Relaxed structures from a DFT study of these cases:
- bulk wurtzite AlN; stress-free
- bulk bcc W; stress-free
- a shorted capacitor of wurtzite AlN (0001) between W(111) electrodes; 8 cation planes thick, bcc W strained to fit the film, abrupt single-domain model

They can include metastable forms, forms that only their symmetry keeps from distorting, and reference structures, such as a clean host or a free molecule. Many lattices were held, and may come from another functional. Learned potentials proposed many of the starting structures, and made any amorphous part.

A periodic stack of film and electrode (72 Al, 72 N and 36 W atoms), relaxed in r2SCAN+rVV10 with its third lattice vector free:
180
Lattice="9.302 0 0 -4.651 8.0558 0 3.8575 -2.7721 28.4913" pbc="T T T"
Al 3.079 0.169 0.019
Al 6.248 0.17 0.016
Al 0.019 5.535 0.017
Al 0.012 0.17 0.125
N 1.545 2.822 1.846
N 4.664 2.845 1.806
N 7.788 2.823 1.831
N 3.109 5.538 1.826
N 6.222 5.54 1.821
N 3.087 0.177 1.914
N 6.242 0.177 1.912
N 0.016 5.517 1.918
N 9.316 0.176 1.953
Al 4.665 1.066 2.431
Al 3.115 3.742 2.394
Al 6.218 3.742 2.386
Al -1.539 6.426 2.446
Al 1.57 6.427 2.448
Al 4.666 6.399 2.441
Al 1.57 1.066 2.514
Al 7.76 1.069 2.509
Al 0.013 3.736 2.464
N 4.667 1.058 4.339
N 3.114 3.737 4.311
N 6.221 3.737 4.307
N -1.539 6.423 4.349
N 4.668 6.416 4.341
N 1.565 1.059 4.386
N 7.769 1.061 4.383
N 0.014 3.73 4.355
N 1.571 6.424 4.351
Al 3.124 0.157 4.932
Al 6.212 0.158 4.931
Al 9.317 0.15 4.943
Al 4.668 2.848 4.911
Al 1.571 2.852 4.94
Al 7.761 2.852 4.943
Al 0.016 5.529 4.922
Al 3.117 5.522 4.923
Al 6.219 5.521 4.924
N 3.12 0.156 6.829
N 6.215 0.156 6.83
N 9.318 0.152 6.835
N 1.569 2.847 6.832
N 4.668 2.846 6.817
N 7.764 2.847 6.837
N 0.016 5.527 6.823
N 3.118 5.523 6.823
N 6.217 5.523 6.826
Al 1.569 1.052 7.406
Al 4.668 1.054 7.408
Al 7.767 1.051 7.41
Al 0.017 3.741 7.413
Al 3.119 3.737 7.414
Al 6.213 3.737 7.42
Al -1.533 6.421 7.409
Al 1.566 6.42 7.406
Al 4.667 6.418 7.413
N 1.567 1.052 9.3
N 4.666 1.052 9.307
N 7.768 1.05 9.309
N 0.018 3.737 9.311
N 3.116 3.736 9.31
N 6.215 3.736 9.322
N -1.534 6.423 9.31
N 1.566 6.42 9.304
N 4.665 6.421 9.312
Al 3.112 0.16 9.892
Al 6.216 0.155 9.888
Al 9.323 0.16 9.891
Al 1.567 2.836 9.894
Al 4.66 2.837 9.898
Al 7.773 2.839 9.894
Al 0.017 5.527 9.894
Al 3.113 5.526 9.894
Al 6.217 5.533 9.895
N 3.106 0.164 11.791
N 6.214 0.154 11.786
N 9.328 0.165 11.79
N 1.566 2.833 11.79
N 4.652 2.835 11.798
N 7.777 2.837 11.795
N 0.017 5.528 11.793
N 3.11 5.527 11.792
N 6.216 5.537 11.797
Al 6.213 3.733 12.334
Al 4.66 1.037 12.379
Al 7.77 1.038 12.372
Al 1.567 1.057 12.415
Al 0.031 3.737 12.379
Al 3.098 3.738 12.383
Al -1.526 6.436 12.373
Al 1.564 6.425 12.39
Al 4.654 6.436 12.369
N 6.209 3.73 14.216
N 4.656 1.028 14.276
N 7.772 1.028 14.265
N 1.569 1.066 14.349
N 0.041 3.736 14.278
N 3.085 3.739 14.283
N -1.524 6.446 14.27
N 1.563 6.425 14.288
N 4.646 6.445 14.262
Al 6.209 5.537 14.741
Al 4.647 2.831 14.777
Al 7.774 2.832 14.764
Al 3.116 0.162 14.938
Al 6.216 0.155 14.888
Al 9.316 0.163 14.923
Al 0.016 5.528 14.868
Al 3.109 5.531 14.876
Al 1.563 2.851 14.969
N 4.651 2.834 16.638
N 7.757 2.838 16.617
N 6.202 5.516 16.595
N 6.218 0.177 16.788
N -0.014 5.515 16.76
N 3.129 5.52 16.772
N 3.109 0.161 16.901
N 9.326 0.167 16.857
N 1.558 2.872 16.975
Al 6.208 3.734 17.119
Al -1.613 6.336 17.309
Al 4.725 6.36 17.328
Al 4.708 1.137 17.415
Al 7.741 1.139 17.395
Al -0.129 3.74 17.396
Al 3.237 3.749 17.421
Al 6.204 -1.638 17.465
Al 1.546 1.023 17.691
W 3.849 -0.465 19.478
W 8.429 -0.49 19.524
W 1.519 3.496 19.462
W 6.157 3.576 19.721
W 8.512 2.19 20.039
W 10.789 -1.755 20.064
W 3.807 2.221 20.1
W 6.147 -1.834 20.209
W 1.483 0.868 20.846
W 6.159 0.955 20.871
W -0.878 4.875 20.856
W 3.869 4.874 20.915
W 3.83 -0.464 21.889
W 8.461 -0.481 21.938
W 1.503 3.577 21.939
W 6.123 3.59 22.135
W 8.478 2.256 22.733
W 6.143 -1.805 22.805
W 10.794 -1.784 22.767
W 3.8 2.235 22.787
W 1.498 0.882 23.484
W 6.128 0.884 23.5
W -0.819 4.963 23.602
W 3.795 4.951 23.701
W 3.81 -0.455 24.533
W 8.466 -0.478 24.618
W 1.551 3.604 24.601
W 6.054 3.625 24.701
W 8.485 2.28 25.218
W 10.873 -1.734 25.445
W 3.783 2.122 25.426
W 6.06 -1.756 25.475
W 6.324 0.97 26.02
W 10.597 0.955 26.02
W 8.468 4.972 26.104
W 3.842 4.771 26.241
N 5.377 -1.787 27.775
N 11.663 -1.79 27.77
N 3.884 1.026 27.807
N 6.913 0.962 27.922
N 10.125 0.961 27.93
N 2.41 3.717 27.932
N 5.339 3.719 27.929
N 8.517 3.709 27.907
N 8.52 -1.798 27.962
Al 2.427 0.012 28.421
Al 5.328 0.011 28.446
Al 8.514 0.018 28.366
Al 0.817 2.849 28.382
Al 6.923 2.841 28.388
